Relaxed point defects in Ca2CuZn2As3 (P63/mmc)

Each is one defect in a periodic cell, named by the atoms that it adds and removes. Nearby atoms may have rearranged, and its site needn't be the most stable one. Unless it was free, the lattice is the bulk crystal's, which may come from another functional.

One interstitial Zn atom (As42Ca28Cu14Zn29, charge +2), relaxed in r2SCAN:
113
Lattice="8.3068 7.1939 0 10.3835 -3.597 0 2.0767 3.597 -21.8726" pbc="T T T"
Zn 10.378 1.192 -21.041
Zn 12.46 4.794 -21.037
Zn 10.38 8.377 -21.035
Zn 14.521 8.392 -21.041
Zn 4.165 4.796 -20.934
Zn 8.291 4.785 -20.935
Zn 16.618 4.781 -20.929
As 8.306 2.362 -20.254
As 12.42 2.391 -20.254
As 10.39 5.98 -20.242
As 14.522 6.018 -20.244
As 18.694 6.016 -20.245
As 12.425 9.572 -20.243
As 6.219 5.993 -20.044
Ca 6.223 3.324 -18.502
Ca 14.274 3.729 -18.505
Ca 8.52 7.327 -18.49
Ca 12.45 0.026 -18.426
Ca 10.339 3.586 -18.429
Ca 12.442 7.193 -18.424
Ca 16.614 7.17 -18.425
Zn 6.204 5.995 -17.513
As 6.238 1.153 -16.422
As 10.373 1.192 -16.42
Cu 4.17 2.434 -16.426
Cu 8.288 2.414 -16.423
Cu 12.438 2.397 -16.425
As 16.599 4.722 -16.422
As 4.205 4.843 -16.422
As 8.238 4.826 -16.42
As 12.402 4.8 -16.425
Cu 10.33 6.015 -16.425
Cu 14.513 5.966 -16.426
Cu 18.657 5.988 -16.426
As 10.414 8.429 -16.424
Cu 6.212 6.007 -15.197
Ca 8.308 -0.012 -14.41
Ca 12.451 0.021 -14.411
Ca 6.226 3.385 -14.356
Ca 10.353 3.592 -14.406
Ca 14.329 3.706 -14.355
Ca 12.449 7.198 -14.412
Ca 8.487 7.305 -14.358
As 6.228 5.994 -12.757
As 4.133 2.386 -12.605
As 8.317 2.379 -12.596
As 12.434 2.395 -12.599
As 10.399 5.985 -12.601
As 14.54 6.013 -12.602
As 18.694 6.014 -12.599
Zn 14.559 1.211 -11.894
Zn 8.297 4.802 -11.891
Zn 16.63 4.766 -11.889
Zn 6.236 1.196 -11.82
Zn 10.392 1.194 -11.817
Zn 12.478 4.797 -11.82
Zn 10.386 8.388 -11.823
Zn 10.384 -1.196 -9.996
Zn 4.143 2.386 -10.003
Zn 8.287 2.391 -9.995
Zn 12.438 2.401 -9.998
Zn 10.369 6.003 -9.998
Zn 14.522 5.992 -9.996
Zn 6.214 5.994 -9.927
As 2.075 1.199 -9.255
As 6.226 1.19 -9.253
As 14.538 1.199 -9.314
As 8.292 4.798 -9.309
As 12.453 4.794 -9.257
As 16.615 4.784 -9.308
As 10.378 1.197 -9.248
Ca 8.307 -0.017 -7.459
Ca 12.469 0 -7.46
Ca 6.228 3.589 -7.458
Ca 10.376 3.598 -7.459
Ca 14.537 3.594 -7.457
Ca 8.307 7.192 -7.454
Ca 12.461 7.188 -7.452
As 10.378 -1.204 -5.488
Cu 2.083 1.191 -5.493
Cu 6.237 1.189 -5.493
Cu 10.388 1.188 -5.501
Cu 14.545 1.188 -5.491
As 4.147 2.396 -5.482
As 8.299 2.394 -5.493
As 12.456 2.391 -5.493
As 16.607 2.394 -5.49
Cu 8.311 4.786 -5.491
Cu 12.468 4.783 -5.492
Cu 16.62 4.785 -5.481
As 10.376 5.992 -5.49
As 14.532 5.991 -5.486
Ca 4.148 -0.011 -3.532
Ca 8.296 0 -3.531
Ca 12.451 -0.002 -3.531
Ca 6.229 3.593 -3.528
Ca 10.379 3.588 -3.539
Ca 14.532 3.577 -3.528
Ca 8.314 7.192 -3.527
As 8.298 -2.404 -1.738
As 10.368 1.194 -1.723
As 8.295 4.79 -1.724
As 12.445 4.784 -1.728
As 2.076 1.198 -1.642
As 6.21 1.195 -1.643
As 14.527 1.184 -1.639
Zn 4.134 2.397 -1.084
Zn 6.208 -1.223 -0.987
Zn 10.351 -1.196 -0.981
Zn 8.294 2.402 -0.97
Zn 12.425 2.397 -0.969
Zn 16.607 2.407 -0.974
Zn 10.361 5.979 -0.975

One interstitial Zn atom (As42Ca28Cu14Zn29, charge +1, atomic moments summing to 0.4 μB), loosely relaxed in r2SCAN:
113
Lattice="8.3068 7.1939 0 10.3835 -3.597 0 2.0767 3.597 -21.8726" pbc="T T T"
Zn 10.381 1.197 -21.038
Zn 4.167 4.799 -20.973
Zn 8.289 4.8 -20.973
Zn 12.467 4.799 -21.027
Zn 16.624 4.792 -20.966
Zn 10.384 8.379 -21.025
Zn 14.536 8.403 -21.029
As 8.316 2.382 -20.263
As 12.429 2.393 -20.26
As 14.533 6.022 -20.255
As 12.433 9.582 -20.252
As 10.39 5.98 -20.25
As 18.695 6.019 -20.249
As 6.215 5.999 -20.139
Ca 6.232 3.39 -18.501
Ca 14.327 3.714 -18.504
Ca 8.485 7.307 -18.49
Ca 12.46 0.03 -18.42
Ca 10.343 3.594 -18.424
Ca 12.45 7.199 -18.424
Ca 16.612 7.181 -18.424
Zn 6.216 6.014 -17.487
As 6.239 1.166 -16.428
As 10.374 1.199 -16.424
Cu 4.171 2.443 -16.428
Cu 8.293 2.424 -16.428
Cu 12.444 2.401 -16.421
As 16.597 4.744 -16.374
As 4.203 4.848 -16.392
As 8.246 4.827 -16.384
As 12.411 4.804 -16.436
Cu 10.334 6.012 -16.418
Cu 14.52 5.977 -16.429
Cu 18.655 5.994 -16.428
As 10.414 8.428 -16.432
Cu 6.205 6.011 -15.173
Ca 8.304 0.002 -14.411
Ca 12.45 0.023 -14.421
Ca 6.233 3.393 -14.364
Ca 10.357 3.592 -14.41
Ca 14.335 3.718 -14.364
Ca 12.452 7.198 -14.426
Ca 8.479 7.304 -14.371
As 6.226 5.997 -12.732
As 4.132 2.389 -12.601
As 8.315 2.382 -12.584
As 12.434 2.398 -12.593
As 10.399 5.988 -12.594
As 14.536 6.017 -12.59
As 18.695 6.015 -12.594
Zn 14.557 1.213 -11.89
Zn 8.296 4.805 -11.885
Zn 16.629 4.77 -11.882
Zn 6.231 1.2 -11.813
Zn 10.39 1.196 -11.815
Zn 12.476 4.797 -11.816
Zn 10.386 8.389 -11.821
Zn 10.38 -1.201 -9.993
Zn 4.141 2.382 -10
Zn 8.282 2.384 -9.99
Zn 12.438 2.394 -9.994
Zn 10.364 5.998 -9.995
Zn 14.519 5.989 -9.991
Zn 6.214 5.987 -9.946
As 14.536 1.192 -9.302
As 8.288 4.791 -9.298
As 12.449 4.789 -9.25
As 16.611 4.778 -9.297
As 2.073 1.194 -9.247
As 6.221 1.186 -9.241
As 10.375 1.193 -9.243
Ca 8.305 -0.021 -7.453
Ca 12.465 -0.009 -7.452
Ca 6.228 3.585 -7.451
Ca 10.374 3.591 -7.452
Ca 14.534 3.586 -7.454
Ca 8.306 7.183 -7.45
Ca 12.455 7.184 -7.444
As 10.375 -1.211 -5.494
Cu 2.08 1.183 -5.483
Cu 6.237 1.181 -5.489
Cu 10.387 1.179 -5.492
Cu 14.543 1.182 -5.489
As 4.147 2.389 -5.488
As 8.298 2.387 -5.495
As 12.454 2.385 -5.493
As 16.605 2.387 -5.492
Cu 8.309 4.777 -5.485
Cu 12.465 4.778 -5.487
Cu 16.617 4.78 -5.484
As 10.373 5.985 -5.492
As 14.529 5.983 -5.49
Ca 4.146 -0.006 -3.525
Ca 8.298 -0.008 -3.528
Ca 12.46 -0.017 -3.524
Ca 6.221 3.58 -3.521
Ca 10.378 3.584 -3.532
Ca 14.529 3.575 -3.524
Ca 8.307 7.182 -3.529
As 8.296 -2.412 -1.741
As 2.063 1.19 -1.697
As 6.208 1.189 -1.687
As 10.371 1.191 -1.725
As 14.525 1.181 -1.68
As 8.292 4.781 -1.727
As 12.444 4.786 -1.73
Zn 6.211 -1.219 -0.996
Zn 10.352 -1.202 -0.989
Zn 4.122 2.384 -1.011
Zn 8.285 2.389 -0.98
Zn 12.434 2.394 -0.979
Zn 16.598 2.395 -0.981
Zn 10.357 5.981 -0.984

As in place of one Ca atom (As43Ca27Cu14Zn28, charge +1), relaxed in r2SCAN:
112
Lattice="8.3068 7.1939 0 10.3835 -3.597 0 2.0767 3.597 -21.8726" pbc="T T T"
Zn 8.32 4.791 -20.987
Zn 10.409 1.191 -20.933
Zn 4.147 4.77 -20.931
Zn 12.472 4.751 -20.939
Zn 16.669 4.824 -20.94
Zn 10.394 8.438 -20.926
Zn 14.489 8.423 -20.947
As 8.298 2.396 -20.224
As 6.233 6 -20.22
As 10.385 5.999 -20.228
As 14.535 5.998 -20.229
As 12.465 2.345 -20.124
As 18.728 6.031 -20.125
As 12.431 9.609 -20.13
Ca 6.227 3.62 -18.478
Ca 10.352 3.602 -18.477
Ca 14.552 3.625 -18.462
Ca 8.319 7.188 -18.47
Ca 12.449 7.172 -18.462
Ca 16.568 7.209 -18.469
As 12.357 0.16 -17.796
Cu 12.44 2.337 -16.559
Cu 4.029 2.46 -16.636
Cu 18.783 6.059 -16.606
Cu 8.202 2.433 -16.456
Cu 6.26 6.063 -16.469
As 6.169 1.213 -16.414
As 10.295 1.249 -16.422
As 4.198 4.826 -16.357
As 8.293 4.795 -16.417
As 12.468 4.757 -16.423
As 16.652 4.849 -16.437
Cu 10.389 5.93 -16.445
Cu 14.523 6.006 -16.438
As 10.387 8.322 -16.363
Ca 8.279 -0.02 -14.4
Ca 12.462 -0.017 -14.36
Ca 6.213 3.568 -14.402
Ca 10.383 3.618 -14.392
Ca 14.516 3.618 -14.41
Ca 8.287 7.213 -14.416
Ca 12.466 7.212 -14.409
As 4.151 2.394 -12.597
As 8.31 2.393 -12.631
As 12.453 2.394 -12.62
As 6.221 5.991 -12.643
As 10.383 6.003 -12.628
As 14.531 5.994 -12.615
As 18.688 5.995 -12.617
Zn 8.315 4.797 -11.872
Zn 12.464 4.792 -11.852
Zn 16.623 4.789 -11.859
Zn 6.245 1.193 -11.845
Zn 10.387 1.191 -11.842
Zn 14.543 1.201 -11.844
Zn 10.386 8.389 -11.836
Zn 10.379 -1.201 -9.999
Zn 4.143 2.399 -9.993
Zn 8.297 2.399 -10.008
Zn 12.444 2.394 -10.004
Zn 6.222 5.992 -10.021
Zn 10.373 6.002 -10.007
Zn 14.528 5.994 -9.996
As 2.078 1.197 -9.257
As 6.234 1.196 -9.266
As 10.381 1.195 -9.263
As 14.537 1.201 -9.265
As 8.307 4.793 -9.286
As 12.458 4.792 -9.273
As 16.616 4.789 -9.278
Ca 8.315 -0.009 -7.44
Ca 12.469 -0.003 -7.438
Ca 6.24 3.594 -7.442
Ca 10.39 3.594 -7.441
Ca 14.547 3.593 -7.442
Ca 8.312 7.185 -7.441
Ca 12.47 7.187 -7.438
As 10.388 -1.204 -5.468
Cu 2.093 1.189 -5.467
Cu 6.248 1.189 -5.465
Cu 10.402 1.187 -5.461
Cu 14.553 1.189 -5.464
As 4.158 2.395 -5.466
As 8.314 2.392 -5.467
As 12.464 2.393 -5.462
As 16.619 2.393 -5.474
Cu 8.324 4.783 -5.464
Cu 12.477 4.783 -5.463
Cu 16.632 4.784 -5.465
As 10.387 5.99 -5.473
As 14.542 5.99 -5.47
Ca 4.156 -0.008 -3.489
Ca 8.317 -0.014 -3.487
Ca 12.473 -0.012 -3.483
Ca 6.242 3.597 -3.485
Ca 10.39 3.592 -3.482
Ca 14.551 3.59 -3.485
Ca 8.317 7.184 -3.484
As 8.316 -2.407 -1.66
As 2.075 1.184 -1.657
As 6.23 1.191 -1.686
As 10.387 1.17 -1.652
As 14.549 1.2 -1.658
As 8.309 4.8 -1.654
As 12.457 4.79 -1.675
Zn 6.224 -1.211 -0.945
Zn 10.379 -1.224 -0.911
Zn 4.136 2.397 -0.941
Zn 8.304 2.399 -0.946
Zn 12.449 2.396 -0.94
Zn 16.609 2.403 -0.893
Zn 10.38 5.987 -0.893

As in place of one Ca atom (As43Ca27Cu14Zn28, charge -1, atomic moments summing to 1.1 μB), loosely relaxed in r2SCAN:
112
Lattice="8.3068 7.1939 0 10.3835 -3.597 0 2.0767 3.597 -21.8726" pbc="T T T"
Zn 10.424 1.186 -20.954
Zn 12.485 4.813 -21.001
Zn 16.621 4.789 -21.005
Zn 4.147 4.765 -20.919
Zn 8.333 4.787 -20.945
Zn 10.398 8.428 -20.921
Zn 14.5 8.417 -20.935
As 12.479 2.439 -20.316
As 18.665 5.972 -20.311
As 8.313 2.389 -20.211
As 6.239 5.993 -20.225
As 10.395 5.999 -20.223
As 14.547 5.998 -20.22
As 12.439 9.602 -20.163
Ca 10.417 3.545 -18.427
Ca 14.519 3.546 -18.435
Ca 6.196 3.612 -18.416
Ca 8.341 7.237 -18.427
Ca 12.443 7.212 -18.415
Ca 16.678 7.191 -18.428
As 11.623 0.5 -17.957
Cu 12.468 2.317 -16.482
Cu 4.129 2.417 -16.475
Cu 14.537 5.972 -16.47
Cu 18.769 6.033 -16.488
As 6.217 1.176 -16.42
Cu 8.232 2.428 -16.417
As 12.477 4.744 -16.42
As 8.322 4.796 -16.424
As 16.664 4.827 -16.435
Cu 6.268 6.034 -16.405
Cu 10.4 5.965 -16.415
As 4.234 4.804 -16.33
As 10.42 8.333 -16.319
As 10.269 1.267 -16.069
Ca 14.543 3.576 -14.454
Ca 12.511 -0.028 -14.446
Ca 6.223 3.595 -14.427
Ca 10.406 3.68 -14.371
Ca 16.546 7.131 -14.386
Ca 8.334 7.211 -14.442
Ca 12.473 7.193 -14.439
As 4.17 2.39 -12.589
As 8.319 2.393 -12.622
As 12.479 2.394 -12.603
As 6.248 5.995 -12.607
As 10.397 6.01 -12.572
As 14.532 5.972 -12.589
As 18.702 5.991 -12.6
Zn 6.25 1.187 -11.852
Zn 10.411 1.192 -11.878
Zn 14.566 1.196 -11.853
Zn 8.326 4.794 -11.849
Zn 12.472 4.78 -11.829
Zn 16.641 4.785 -11.844
Zn 10.404 8.405 -11.835
Zn 10.379 -1.205 -10.011
Zn 4.147 2.389 -10.003
Zn 8.306 2.393 -10.021
Zn 12.454 2.395 -10.014
Zn 6.225 5.991 -10.017
Zn 10.38 5.992 -9.988
Zn 14.53 5.991 -9.993
As 6.241 1.193 -9.258
As 10.388 1.193 -9.267
As 14.541 1.192 -9.256
As 8.309 4.785 -9.255
As 2.079 1.195 -9.239
As 12.467 4.787 -9.239
As 16.618 4.789 -9.248
Ca 8.322 -0.007 -7.442
Ca 12.47 -0.002 -7.442
Ca 6.237 3.591 -7.441
Ca 10.392 3.583 -7.443
Ca 14.551 3.583 -7.438
Ca 8.313 7.184 -7.438
Ca 12.473 7.189 -7.439
As 10.386 -1.205 -5.483
Cu 2.091 1.187 -5.472
Cu 6.247 1.188 -5.47
Cu 10.398 1.189 -5.463
Cu 14.551 1.184 -5.457
As 4.158 2.39 -5.483
As 8.309 2.393 -5.484
As 12.463 2.394 -5.489
As 16.618 2.391 -5.479
Cu 8.322 4.783 -5.468
Cu 12.477 4.784 -5.475
Cu 16.629 4.783 -5.463
As 10.387 5.99 -5.485
As 14.54 5.992 -5.483
Ca 4.159 -0.006 -3.482
Ca 8.309 -0.006 -3.493
Ca 12.456 -0.023 -3.503
Ca 6.245 3.586 -3.484
Ca 10.394 3.612 -3.496
Ca 14.539 3.592 -3.496
Ca 8.319 7.183 -3.48
As 14.507 1.177 -1.751
As 8.303 -2.403 -1.726
As 2.081 1.183 -1.694
As 6.232 1.191 -1.679
As 10.382 1.219 -1.748
As 8.312 4.795 -1.693
As 12.463 4.794 -1.697
Zn 10.377 -1.177 -0.978
Zn 16.572 2.378 -0.977
Zn 6.227 -1.219 -0.939
Zn 4.132 2.391 -0.938
Zn 8.305 2.408 -0.94
Zn 12.444 2.401 -0.94
Zn 10.382 5.987 -0.874

As in place of one Ca atom (As43Ca27Cu14Zn28, charge -3), loosely relaxed in r2SCAN:
112
Lattice="8.3068 7.1939 0 10.3835 -3.597 0 2.0767 3.597 -21.8726" pbc="T T T"
Zn 12.508 4.817 -21.031
Zn 16.601 4.771 -21.042
Zn 4.154 4.761 -20.92
Zn 8.333 4.795 -20.934
Zn 10.398 8.415 -20.922
Zn 14.496 8.412 -20.933
Zn 10.448 1.162 -20.733
As 12.51 2.458 -20.419
As 18.645 5.922 -20.404
As 8.289 2.4 -20.25
As 6.239 5.993 -20.231
As 10.41 5.989 -20.238
As 14.555 5.997 -20.233
As 12.437 9.598 -20.178
Ca 10.425 3.493 -18.402
Ca 14.471 3.49 -18.419
Ca 6.217 3.601 -18.382
Ca 12.442 7.209 -18.404
Ca 16.748 7.221 -18.399
Ca 8.357 7.3 -18.405
As 11.275 0.725 -17.964
Cu 12.457 2.296 -16.505
Cu 4.136 2.412 -16.469
Cu 14.538 5.966 -16.496
Cu 18.791 6.074 -16.502
As 6.228 1.177 -16.423
As 12.479 4.739 -16.423
As 8.336 4.794 -16.431
As 16.669 4.829 -16.436
Cu 6.279 6.032 -16.403
Cu 10.405 5.972 -16.42
Cu 8.268 2.411 -16.288
As 4.251 4.8 -16.299
As 10.425 8.333 -16.285
As 10.291 1.255 -15.772
Ca 12.525 -0.027 -14.46
Ca 14.526 3.557 -14.493
Ca 8.339 7.242 -14.474
Ca 12.478 7.188 -14.463
Ca 6.224 3.61 -14.431
Ca 10.43 3.712 -14.368
Ca 16.534 7.095 -14.384
As 4.177 2.391 -12.567
As 8.313 2.396 -12.591
As 12.485 2.394 -12.557
As 6.251 6.004 -12.586
As 14.525 5.964 -12.568
As 18.702 5.983 -12.552
As 10.394 6.019 -12.544
Zn 10.411 1.191 -11.887
Zn 6.25 1.182 -11.844
Zn 14.575 1.201 -11.845
Zn 8.324 4.797 -11.838
Zn 12.467 4.777 -11.82
Zn 16.638 4.784 -11.829
Zn 10.408 8.409 -11.827
Zn 10.37 -1.216 -9.998
Zn 4.147 2.383 -9.995
Zn 8.3 2.394 -10.019
Zn 12.455 2.391 -10
Zn 6.225 5.99 -10.009
Zn 10.38 5.991 -9.982
Zn 14.522 5.985 -9.99
As 2.078 1.191 -9.215
As 6.238 1.186 -9.237
As 10.381 1.188 -9.248
As 14.543 1.185 -9.234
As 8.307 4.786 -9.232
As 12.463 4.786 -9.214
As 16.604 4.783 -9.218
Ca 8.319 -0.01 -7.437
Ca 12.464 -0.002 -7.437
Ca 6.231 3.587 -7.437
Ca 10.385 3.576 -7.441
Ca 14.544 3.575 -7.429
Ca 8.307 7.184 -7.431
Ca 12.468 7.186 -7.436
As 10.381 -1.209 -5.492
Cu 2.086 1.18 -5.467
Cu 6.241 1.184 -5.469
Cu 10.389 1.187 -5.452
As 4.153 2.384 -5.496
As 8.301 2.389 -5.495
As 12.457 2.39 -5.504
As 16.612 2.385 -5.486
Cu 8.315 4.78 -5.468
Cu 12.472 4.781 -5.478
Cu 16.623 4.779 -5.452
As 10.38 5.986 -5.497
As 14.534 5.989 -5.492
Cu 14.545 1.178 -5.441
Ca 4.163 -0.012 -3.479
Ca 8.298 -0.016 -3.486
Ca 12.443 -0.036 -3.51
Ca 6.244 3.58 -3.48
Ca 10.393 3.619 -3.503
Ca 14.539 3.593 -3.491
Ca 8.307 7.182 -3.471
As 8.293 -2.405 -1.755
As 10.377 1.233 -1.807
As 14.488 1.163 -1.813
As 2.085 1.172 -1.734
As 6.229 1.193 -1.695
As 8.315 4.788 -1.728
As 12.459 4.79 -1.721
Zn 10.365 -1.175 -1.015
Zn 16.557 2.375 -1.009
Zn 6.235 -1.227 -0.938
Zn 4.125 2.385 -0.942
Zn 8.307 2.406 -0.943
Zn 12.439 2.395 -0.948
Zn 10.378 5.983 -0.877

As in place of one Ca atom (As43Ca27Cu14Zn28, charge -2, atomic moments summing to 0.6 μB), loosely relaxed in r2SCAN:
112
Lattice="8.3068 7.1939 0 10.3835 -3.597 0 2.0767 3.597 -21.8726" pbc="T T T"
Zn 12.506 4.822 -20.998
Zn 16.603 4.775 -21.015
Zn 4.156 4.76 -20.92
Zn 8.333 4.791 -20.946
Zn 10.406 8.408 -20.92
Zn 14.492 8.419 -20.939
Zn 10.437 1.167 -20.772
As 12.514 2.452 -20.359
As 18.66 5.921 -20.359
As 8.29 2.399 -20.242
As 6.242 5.989 -20.226
As 10.405 5.983 -20.225
As 14.557 6.007 -20.22
As 12.435 9.6 -20.168
Ca 10.399 3.5 -18.403
Ca 14.512 3.53 -18.429
Ca 6.209 3.603 -18.395
Ca 12.444 7.21 -18.408
Ca 16.72 7.233 -18.407
Ca 8.348 7.252 -18.416
As 11.334 0.673 -18.039
Cu 12.466 2.295 -16.508
Cu 4.123 2.42 -16.479
Cu 14.537 5.971 -16.482
Cu 18.782 6.052 -16.5
As 6.217 1.181 -16.42
As 12.478 4.737 -16.417
As 8.327 4.795 -16.419
As 16.668 4.832 -16.431
Cu 6.274 6.034 -16.397
Cu 10.403 5.967 -16.422
Cu 8.253 2.414 -16.32
As 4.24 4.809 -16.323
As 10.415 8.336 -16.313
As 10.288 1.259 -15.908
Ca 12.522 -0.028 -14.455
Ca 14.537 3.568 -14.473
Ca 8.337 7.221 -14.457
Ca 12.47 7.194 -14.458
Ca 6.212 3.608 -14.426
Ca 10.416 3.695 -14.37
Ca 16.542 7.118 -14.382
As 4.171 2.39 -12.575
As 8.313 2.395 -12.606
As 12.483 2.394 -12.579
As 6.247 6 -12.592
As 10.395 6.014 -12.558
As 14.527 5.969 -12.581
As 18.703 5.988 -12.575
Zn 10.411 1.194 -11.882
Zn 6.249 1.184 -11.844
Zn 14.568 1.199 -11.84
Zn 8.324 4.796 -11.841
Zn 12.469 4.778 -11.824
Zn 16.638 4.786 -11.833
Zn 10.404 8.406 -11.828
Zn 10.374 -1.21 -10.003
Zn 4.147 2.386 -9.995
Zn 8.302 2.394 -10.02
Zn 12.452 2.392 -10.005
Zn 6.225 5.989 -10.008
Zn 10.38 5.992 -9.985
Zn 14.525 5.988 -9.992
As 10.383 1.191 -9.256
As 2.078 1.193 -9.225
As 6.239 1.189 -9.245
As 14.541 1.188 -9.24
As 8.309 4.785 -9.242
As 12.464 4.787 -9.226
As 16.61 4.786 -9.233
Ca 8.319 -0.011 -7.436
Ca 12.465 -0.003 -7.436
Ca 6.234 3.587 -7.435
Ca 10.388 3.579 -7.437
Ca 14.547 3.58 -7.429
Ca 8.308 7.183 -7.431
Ca 12.469 7.186 -7.433
As 10.383 -1.208 -5.487
Cu 2.088 1.183 -5.468
Cu 6.243 1.185 -5.467
Cu 10.393 1.185 -5.458
Cu 14.548 1.18 -5.451
As 4.154 2.386 -5.487
As 8.304 2.389 -5.487
As 12.459 2.39 -5.494
As 16.614 2.386 -5.483
Cu 8.318 4.78 -5.466
Cu 12.473 4.782 -5.473
Cu 16.626 4.78 -5.451
As 10.382 5.987 -5.489
As 14.537 5.989 -5.487
Ca 4.158 -0.011 -3.479
Ca 8.303 -0.015 -3.485
Ca 12.449 -0.028 -3.502
Ca 6.244 3.583 -3.479
Ca 10.391 3.608 -3.496
Ca 14.54 3.59 -3.49
Ca 8.31 7.181 -3.473
As 10.378 1.218 -1.761
As 14.498 1.169 -1.771
As 8.293 -2.409 -1.738
As 2.078 1.177 -1.711
As 6.229 1.192 -1.691
As 8.315 4.788 -1.71
As 12.458 4.789 -1.714
Zn 10.355 -1.19 -0.992
Zn 16.568 2.38 -0.991
Zn 6.231 -1.226 -0.941
Zn 4.127 2.385 -0.938
Zn 8.305 2.404 -0.936
Zn 12.441 2.399 -0.939
Zn 10.38 5.984 -0.874

As in place of one Cu atom (As43Ca28Cu13Zn28, charge +2), relaxed in r2SCAN:
112
Lattice="8.3068 7.1939 0 10.3835 -3.597 0 2.0767 3.597 -21.8726" pbc="T T T"
Zn 10.386 1.185 -20.998
Zn 4.175 4.801 -21
Zn 8.325 4.793 -20.985
Zn 12.464 4.803 -20.996
Zn 16.629 4.798 -20.984
Zn 10.393 8.39 -20.988
Zn 14.549 8.386 -20.989
As 12.459 2.397 -20.281
As 8.318 2.39 -20.227
As 6.235 6 -20.223
As 10.384 5.994 -20.219
As 14.529 5.985 -20.225
As 18.697 5.996 -20.213
As 12.462 9.606 -20.232
Ca 12.465 0.047 -18.463
Ca 6.272 3.586 -18.495
Ca 10.413 3.576 -18.467
Ca 14.497 3.566 -18.454
Ca 12.445 7.241 -18.487
Ca 16.571 7.167 -18.478
Ca 8.298 7.204 -18.442
As 10.211 1.136 -16.411
As 6.227 1.169 -16.407
Cu 4.164 2.39 -16.406
Cu 8.247 2.42 -16.406
As 12.457 2.362 -16.402
As 4.361 4.706 -16.411
As 8.301 4.782 -16.405
As 16.619 4.814 -16.406
As 12.423 4.979 -16.409
Cu 6.268 6.044 -16.407
Cu 10.326 6.018 -16.405
Cu 14.533 5.985 -16.408
Cu 18.699 5.983 -16.407
As 10.408 8.396 -16.406
Ca 12.465 0.047 -14.351
Ca 14.496 3.568 -14.361
Ca 8.297 7.204 -14.373
Ca 8.262 -0.026 -14.336
Ca 6.272 3.586 -14.317
Ca 10.412 3.577 -14.343
Ca 12.445 7.241 -14.327
As 4.156 2.412 -12.581
As 8.322 2.392 -12.578
As 6.234 6.003 -12.59
As 10.38 5.995 -12.592
As 14.525 5.984 -12.587
As 18.695 5.997 -12.6
As 12.462 2.399 -12.531
Zn 6.243 1.191 -11.823
Zn 10.397 1.183 -11.812
Zn 14.559 1.206 -11.812
Zn 8.319 4.798 -11.821
Zn 12.461 4.802 -11.814
Zn 16.626 4.802 -11.83
Zn 10.389 8.395 -11.829
Zn 10.379 -1.198 -9.995
Zn 4.142 2.405 -9.989
Zn 8.301 2.403 -9.986
Zn 12.449 2.394 -9.978
Zn 6.224 5.996 -9.996
Zn 10.373 5.999 -9.993
Zn 14.526 5.994 -9.989
As 6.23 1.2 -9.251
As 16.616 4.797 -9.252
As 2.077 1.201 -9.25
As 10.379 1.193 -9.235
As 14.541 1.2 -9.235
As 8.307 4.798 -9.246
As 12.457 4.798 -9.237
Ca 8.308 -0.005 -7.46
Ca 12.466 -0.001 -7.46
Ca 6.238 3.595 -7.461
Ca 10.389 3.595 -7.462
Ca 14.546 3.597 -7.463
Ca 8.311 7.195 -7.461
Ca 12.466 7.197 -7.46
As 10.389 -1.202 -5.469
Cu 2.083 1.199 -5.469
Cu 6.238 1.199 -5.467
Cu 10.389 1.2 -5.471
Cu 14.545 1.2 -5.472
As 4.159 2.396 -5.469
As 8.311 2.395 -5.47
As 12.466 2.395 -5.471
As 16.621 2.395 -5.47
Cu 8.314 4.794 -5.47
Cu 12.467 4.795 -5.475
Cu 16.62 4.796 -5.467
As 10.388 5.992 -5.471
As 14.542 5.992 -5.471
Ca 4.16 -0.003 -3.478
Ca 8.311 -0.002 -3.479
Ca 12.468 0.001 -3.479
Ca 6.234 3.598 -3.475
Ca 10.388 3.599 -3.481
Ca 14.538 3.592 -3.481
Ca 8.312 7.192 -3.478
As 8.301 -2.402 -1.706
As 2.078 1.198 -1.704
As 6.227 1.198 -1.688
As 10.381 1.202 -1.705
As 14.535 1.2 -1.689
As 8.304 4.795 -1.69
As 12.459 4.792 -1.69
Zn 10.369 -1.197 -0.962
Zn 10.376 5.996 -0.952
Zn 6.221 -1.202 -0.948
Zn 4.138 2.4 -0.945
Zn 8.301 2.395 -0.945
Zn 12.443 2.393 -0.947
Zn 16.602 2.402 -0.945
